Relaxed point defects in Y3Nd3Mg23 (R3m)

Each is one defect in a periodic cell, named by the atoms that it adds and removes. Nearby atoms may have rearranged, and its site needn't be the most stable one. Unless it was free, the lattice is the bulk crystal's, which may come from another functional.

One interstitial H atom (HMg23Nd3Y3), relaxed in r2SCAN with the lattice free:
30
Lattice="5.0588 8.7621 0 0.0125 -5.8486 8.2633 5.0759 -2.9306 -8.26" pbc="T T T"
Mg 7.512 1.507 -5.136
Mg 5.077 -2.929 -4.091
Mg 2.549 -1.47 -4.145
Mg 7.589 -1.466 -4.129
Mg 5.093 2.903 -4.099
Mg 10.125 2.927 -4.129
Mg 5.048 0.074 -3.124
Mg 7.521 4.357 -3.124
Nd 1.993 1.107 -1.592
Nd 8.111 1.161 -1.63
Nd 5.099 6.486 -1.592
Mg 5.086 -4.792 -1.39
Mg 3.456 -1.993 -1.39
Mg 6.695 -2.005 -1.39
Mg 5.057 2.924 -1.11
H 1.684 -0.97 -0.636
Mg 2.549 -4.4 0.018
Mg 7.603 -4.387 0.025
Mg 5.087 -0.004 0.018
Mg 5.043 -2.909 1.158
Mg 3.426 1.98 1.414
Mg 6.693 1.98 1.424
Mg 5.059 4.808 1.414
Y 1.956 -1.127 1.542
Y 5.071 -6.449 1.657
Y 8.123 -1.164 1.657
Mg 2.636 -4.311 3.129
Mg 5.053 -0.124 3.129
Mg 5.068 2.918 4.025
Mg 2.616 -1.508 5.097
